Relaxed structures: P-3m1 PtS2(0001) on P-3m1 Pd3P2S8(0001)

4 cells of PtS2(0001) on 1 of Pd3P2S8(0001), with [2-1-10] along [11-20]; the film is strained by −3.5% and −3.5% in the plane and +5.1% along its normal. The learned potential PET-MAD placed the film on the substrate, for up to three pairs of terminations. DFT then relaxed up to 6 Å on each side of the interface, with the rest of the substrate held and the rest of the film rigid, and the same atoms of each slab alone.

The interface (6 P, 9 Pd, 20 Pt and 64 S atoms), relaxed in r2SCAN+rVV10:
99
Lattice="6.8632 0 0 -3.4316 5.9437 0 0 0 64" pbc="T T F"
S 3.428 1.979 7.039
P 3.432 1.985 8.937
S 1.843 1.07 10.005
S 5.018 1.069 10.007
S 3.434 3.817 10.005
Pd 3.429 0 11.36
Pd -1.714 2.975 11.363
Pd 1.711 2.977 11.358
S 0.001 2.13 12.712
S -1.588 4.881 12.716
S 1.585 4.881 12.712
P 0 3.963 13.775
S 3.432 1.981 14.298
S 0 3.963 15.681
P 3.432 1.981 16.204
S 1.845 1.066 17.258
S 5.018 1.066 17.258
S 3.432 3.813 17.258
Pd 3.432 0 18.62
Pd -1.716 2.972 18.62
Pd 1.716 2.972 18.62
S 0 2.131 19.981
S -1.586 4.878 19.981
S 1.586 4.878 19.981
P 0 3.963 21.035
S 3.432 1.981 21.559
S 0 3.963 22.941
P 3.432 1.981 23.465
S 1.842 1.063 24.517
S 5.02 1.062 24.517
S 3.43 3.817 24.518
Pd -1.715 2.972 25.873
Pd 1.712 2.972 25.873
Pd -0.001 5.939 25.873
S -0.002 2.129 27.231
S -1.588 4.877 27.231
S 1.583 4.876 27.234
P -0.004 3.959 28.302
S -0.007 3.957 30.195
S -0.037 1.949 33.029
S 3.395 1.961 33.016
S -1.763 4.939 33.029
S 1.69 4.939 33.03
Pt 1.68 2.951 34.324
Pt 5.109 2.951 34.324
Pt -0.037 5.925 34.324
Pt 3.395 5.924 34.343
S 1.685 0.974 35.621
S 5.105 0.974 35.621
S -0.037 3.942 35.613
S 3.395 3.935 35.621
S -0.036 1.959 38.489
S 3.396 1.959 38.489
S -1.752 4.931 38.489
S 1.68 4.931 38.489
Pt 1.679 2.949 39.788
Pt 5.11 2.949 39.788
Pt -0.037 5.921 39.788
Pt 3.394 5.921 39.788
S 1.679 0.969 41.09
S 5.11 0.969 41.09
S -0.037 3.94 41.09
S 3.394 3.94 41.09
S -0.036 1.959 43.844
S 3.396 1.959 43.844
S -1.752 4.931 43.844
S 1.68 4.931 43.844
Pt 1.679 2.949 45.143
Pt 5.11 2.949 45.143
Pt -0.037 5.921 45.143
Pt 3.394 5.921 45.143
S 1.679 0.969 46.444
S 5.11 0.969 46.444
S -0.037 3.94 46.444
S 3.394 3.94 46.444
S -0.036 1.959 49.198
S 3.396 1.959 49.198
S -1.752 4.931 49.198
S 1.68 4.931 49.198
Pt 1.679 2.949 50.497
Pt 5.11 2.949 50.497
Pt -0.037 5.921 50.497
Pt 3.394 5.921 50.497
S 1.679 0.969 51.798
S 5.11 0.969 51.798
S -0.037 3.94 51.798
S 3.394 3.94 51.798
S -0.041 1.953 54.534
S 3.39 1.953 54.534
S -1.757 4.925 54.534
S 1.675 4.925 54.534
Pt 1.674 2.941 55.822
Pt 5.106 2.941 55.822
Pt -0.041 5.913 55.822
Pt 3.39 5.913 55.822
S 1.674 0.961 57.134
S 5.106 0.961 57.134
S -0.041 3.933 57.134
S 3.39 3.933 57.134

The strained slab of P-3m1 PtS2(0001) alone (20 Pt and 40 S atoms), relaxed in r2SCAN+rVV10:
60
Lattice="6.8632 0 0 -3.4316 5.9437 0 0 0 38.4" pbc="T T F"
S -0.041 1.96 7.173
S 3.39 1.96 7.173
S -1.757 4.932 7.173
S 1.674 4.932 7.173
Pt 1.674 2.951 8.477
Pt 5.106 2.951 8.477
Pt -0.041 5.923 8.477
Pt 3.39 5.923 8.477
S 1.674 0.97 9.764
S 5.106 0.97 9.764
S -0.042 3.942 9.764
S 3.39 3.942 9.765
S -0.043 1.965 12.543
S 3.389 1.965 12.543
S -1.759 4.937 12.543
S 1.673 4.937 12.543
Pt 1.672 2.955 13.842
Pt 5.103 2.955 13.842
Pt -0.044 5.927 13.842
Pt 3.388 5.927 13.842
S 1.672 0.975 15.143
S 5.103 0.975 15.143
S -0.044 3.946 15.143
S 3.388 3.946 15.143
S -0.043 1.965 17.897
S 3.389 1.965 17.897
S -1.759 4.937 17.897
S 1.673 4.937 17.897
Pt 1.672 2.955 19.196
Pt 5.103 2.955 19.196
Pt -0.044 5.927 19.196
Pt 3.388 5.927 19.196
S 1.672 0.975 20.497
S 5.103 0.975 20.497
S -0.044 3.946 20.497
S 3.388 3.946 20.497
S -0.043 1.965 23.251
S 3.389 1.965 23.251
S -1.759 4.937 23.251
S 1.673 4.937 23.251
Pt 1.672 2.955 24.55
Pt 5.103 2.955 24.55
Pt -0.044 5.927 24.55
Pt 3.388 5.927 24.55
S 1.672 0.975 25.851
S 5.103 0.975 25.851
S -0.044 3.946 25.851
S 3.388 3.946 25.851
S -0.048 1.96 28.587
S 3.384 1.96 28.587
S -1.764 4.931 28.587
S 1.668 4.931 28.587
Pt 1.668 2.948 29.875
Pt 5.099 2.948 29.875
Pt -0.048 5.919 29.875
Pt 3.383 5.919 29.875
S 1.668 0.967 31.187
S 5.099 0.967 31.187
S -0.048 3.939 31.187
S 3.383 3.939 31.187
